Relaxed structures: P-3m1 Pr2O3(0001) on F-43m BAs(111)B

3 cells of Pr2O3(0001) on 4 of BAs(111)B, with [01-10] along [10-1]; the film is strained by +0.5% and +0.5% in the plane and −0.6% along its normal. The learned potential PET-MAD placed the film on the substrate, for up to three pairs of terminations. DFT then relaxed up to 6 Å on each side of the interface, with the rest of the substrate held and the rest of the film rigid, and the same atoms of each slab alone.

The interface (32 As, 32 B, 27 O and 18 Pr atoms), relaxed in r2SCAN+rVV10:
109
Lattice="6.7606 0 0 -3.3803 5.8548 0 0 0 51.84" pbc="T T F"
B 1.694 1.057 6.525
B 0.07 3.866 6.524
B 3.316 3.871 6.526
As -0.113 1.885 6.667
As 3.495 1.893 6.665
As -1.687 4.883 6.726
As 1.692 5.016 6.665
B -0.004 1.949 8.815
B 3.39 1.949 8.815
B 1.693 4.89 8.814
B -1.687 4.881 8.872
As -0.001 0.005 9.521
As 3.387 0.005 9.52
As -1.688 2.926 9.52
As 1.693 2.931 9.506
B 0 0 11.578
B 3.38 0 11.578
B -1.69 2.927 11.578
B 1.69 2.927 11.578
As 1.69 0.976 12.268
As 5.07 0.976 12.268
As 0 3.903 12.268
As 3.38 3.903 12.268
B 1.69 0.976 14.338
B 5.07 0.976 14.338
B 0 3.903 14.338
B 3.38 3.903 14.338
As 0 1.952 15.028
As 3.38 1.952 15.028
As -1.69 4.879 15.028
As 1.69 4.879 15.028
B 0 1.952 17.098
B 3.38 1.952 17.098
B -1.69 4.879 17.098
B 1.69 4.879 17.098
As 0 0 17.788
As 3.38 0 17.788
As -1.69 2.927 17.788
As 1.69 2.927 17.788
B 0 0 19.858
B 3.38 0 19.858
B -1.69 2.927 19.858
B 1.69 2.927 19.858
As 1.69 0.976 20.548
As 5.07 0.976 20.548
As 0 3.903 20.548
As 3.38 3.903 20.548
B 1.692 0.969 22.607
B 5.061 0.964 22.611
B 0.01 3.917 22.612
B 3.389 3.897 22.64
As -0.012 1.957 23.221
As 3.379 1.935 23.311
As -1.674 4.877 23.318
As 1.703 4.876 23.36
B -0.067 1.989 25.224
B 3.396 1.896 25.372
B -1.632 4.878 25.387
B 1.645 4.919 25.506
As 0.069 0.049 26.022
As 1.677 2.866 26.017
As 5.048 2.922 26.13
As 3.36 0.01 26.259
B 0.506 1.681 27.29
O 0.13 1.879 28.561
O 3.398 3.933 28.635
Pr 4.493 2.022 29.209
Pr 1.287 3.923 29.387
Pr -2.142 5.664 29.456
O 3.521 0.012 29.878
O -1.247 3.54 30.697
O 2.152 2.268 30.811
O 2.753 5.775 30.877
Pr 3.552 0.007 32.339
Pr 0.135 1.91 32.341
Pr 3.498 3.87 32.373
O 4.635 1.903 33.01
O 1.22 3.92 32.993
O -2.048 5.827 32.977
O 0.145 1.929 34.781
O 3.525 3.88 34.781
O 0.145 5.832 34.781
Pr 4.653 1.928 35.421
Pr 1.273 3.88 35.421
Pr -2.108 5.832 35.421
O 2.399 1.928 36.898
O -0.981 3.879 36.898
O 2.399 5.831 36.898
Pr 0.147 1.928 38.375
Pr 3.527 3.88 38.375
Pr 0.147 5.831 38.375
O 4.655 1.928 39.016
O 1.274 3.88 39.016
O -2.106 5.831 39.016
O 0.148 1.93 40.809
O 3.528 3.881 40.809
O 0.148 5.833 40.809
Pr 4.651 1.927 41.482
Pr 1.271 3.879 41.482
Pr -2.11 5.83 41.482
O 2.402 1.935 42.987
O -0.978 3.886 42.987
O 2.402 5.838 42.987
Pr 0.147 1.927 44.531
Pr 3.527 3.878 44.531
Pr 0.147 5.83 44.531
O 4.655 1.927 45.178
O 1.274 3.879 45.178
O -2.106 5.83 45.178

The strained slab of P-3m1 Pr2O3(0001) alone (27 O and 18 Pr atoms), relaxed in r2SCAN+rVV10:
45
Lattice="6.7606 0 0 -3.3803 5.8548 0 0 0 30.24" pbc="T T F"
O 0.172 1.896 6.979
O 3.552 3.848 6.979
O 0.172 5.8 6.979
Pr 4.679 1.897 7.605
Pr 1.299 3.848 7.605
Pr -2.082 5.8 7.605
O 2.426 1.896 9.114
O -0.954 3.848 9.114
O 2.426 5.799 9.114
Pr 0.172 1.896 10.59
Pr 3.552 3.848 10.59
Pr 0.172 5.8 10.59
O 4.679 1.896 11.235
O 1.299 3.848 11.235
O -2.081 5.8 11.235
O 0.172 1.897 13.001
O 3.552 3.848 13.001
O 0.172 5.8 13.001
Pr 4.68 1.896 13.641
Pr 1.3 3.848 13.641
Pr -2.081 5.799 13.641
O 2.426 1.895 15.118
O -0.954 3.847 15.118
O 2.426 5.799 15.118
Pr 0.174 1.896 16.595
Pr 3.554 3.848 16.595
Pr 0.174 5.799 16.595
O 4.681 1.896 17.236
O 1.301 3.847 17.236
O -2.079 5.799 17.236
O 0.174 1.898 19.028
O 3.555 3.849 19.028
O 0.174 5.801 19.028
Pr 4.678 1.895 19.702
Pr 1.297 3.846 19.702
Pr -2.083 5.798 19.702
O 2.429 1.903 21.206
O -0.951 3.854 21.206
O 2.429 5.806 21.206
Pr 0.174 1.894 22.75
Pr 3.554 3.846 22.75
Pr 0.174 5.798 22.75
O 4.681 1.895 23.397
O 1.301 3.847 23.397
O -2.079 5.798 23.397

The interface (32 As, 32 B, 27 O and 18 Pr atoms), relaxed in r2SCAN+rVV10:
109
Lattice="6.7606 0 0 -3.3803 5.8548 0 0 0 53.76" pbc="T T F"
As -1.674 2.947 6.626
B -0.211 2.083 8.13
B 3.572 2.063 8.091
B -1.692 4.636 8.171
B 1.7 4.904 8.389
As 0.039 0.035 8.64
As 3.367 0.016 8.62
As 1.701 2.938 8.622
As 5.035 2.926 9.272
B 0.003 0.011 10.837
B 3.381 0.011 10.823
B 1.686 2.923 10.843
B -1.682 2.917 11.175
As 1.698 0.974 11.55
As 5.068 0.943 11.61
As 0.018 3.933 11.606
As 3.363 3.914 11.605
B 1.69 0.976 13.667
B 5.07 0.976 13.667
B 0 3.903 13.667
B 3.38 3.903 13.667
As 0 1.952 14.357
As 3.38 1.952 14.357
As -1.69 4.879 14.357
As 1.69 4.879 14.357
B 0 1.952 16.427
B 3.38 1.952 16.427
B -1.69 4.879 16.427
B 1.69 4.879 16.427
As 0 0 17.117
As 3.38 0 17.117
As -1.69 2.927 17.117
As 1.69 2.927 17.117
B 0 0 19.187
B 3.38 0 19.187
B -1.69 2.927 19.187
B 1.69 2.927 19.187
As 1.69 0.976 19.877
As 5.07 0.976 19.877
As 0 3.903 19.877
As 3.38 3.903 19.877
B 1.69 0.976 21.947
B 5.07 0.976 21.947
B 0 3.903 21.947
B 3.38 3.903 21.947
As 0 1.952 22.637
As 3.38 1.952 22.637
As -1.69 4.879 22.637
As 1.69 4.879 22.637
B 3.386 1.952 24.6
B 1.698 4.882 24.747
B 0.011 1.948 24.761
B -1.686 4.873 24.754
As 3.388 0.05 25.398
As 1.751 2.913 25.411
As 5.034 2.893 25.402
As -3.375 5.848 25.432
B 3.414 0.817 27.332
B 4.37 2.505 27.313
B 2.473 2.564 27.35
B 3.308 5.802 27.491
As 1.588 0.951 28.19
As 5.122 0.949 28.413
As 3.492 3.967 28.46
O 1.544 0.895 30.022
O 1.468 4.643 30.967
Pr -0.761 4.773 31.153
Pr 6.053 0.738 31.323
Pr 2.673 2.738 31.294
O 4.989 2.744 31.577
O 3.466 0.611 32.616
O 0.752 2.462 32.725
O 3.843 4.976 32.659
Pr 1.576 0.743 34.219
Pr 4.978 2.714 34.153
Pr 1.567 4.622 34.186
O 6.001 0.751 34.805
O 2.77 2.745 34.827
O -0.649 4.583 34.836
O 1.582 0.742 36.618
O 4.963 2.693 36.618
O 1.582 4.645 36.618
Pr 6.09 0.741 37.258
Pr 2.71 2.693 37.258
Pr -0.67 4.644 37.258
O 3.836 0.741 38.735
O 0.456 2.692 38.735
O 3.836 4.644 38.735
Pr 1.584 0.741 40.212
Pr 4.965 2.693 40.212
Pr 1.584 4.644 40.212
O 6.092 0.741 40.852
O 2.711 2.693 40.852
O -0.669 4.644 40.852
O 1.585 0.743 42.645
O 4.965 2.694 42.645
O 1.585 4.646 42.645
Pr 6.088 0.74 43.319
Pr 2.708 2.692 43.319
Pr -0.672 4.643 43.319
O 3.84 0.748 44.823
O 0.459 2.699 44.823
O 3.84 4.651 44.823
Pr 1.584 0.74 46.367
Pr 4.964 2.691 46.367
Pr 1.584 4.643 46.367
O 6.092 0.74 47.014
O 2.712 2.692 47.014
O -0.669 4.643 47.014
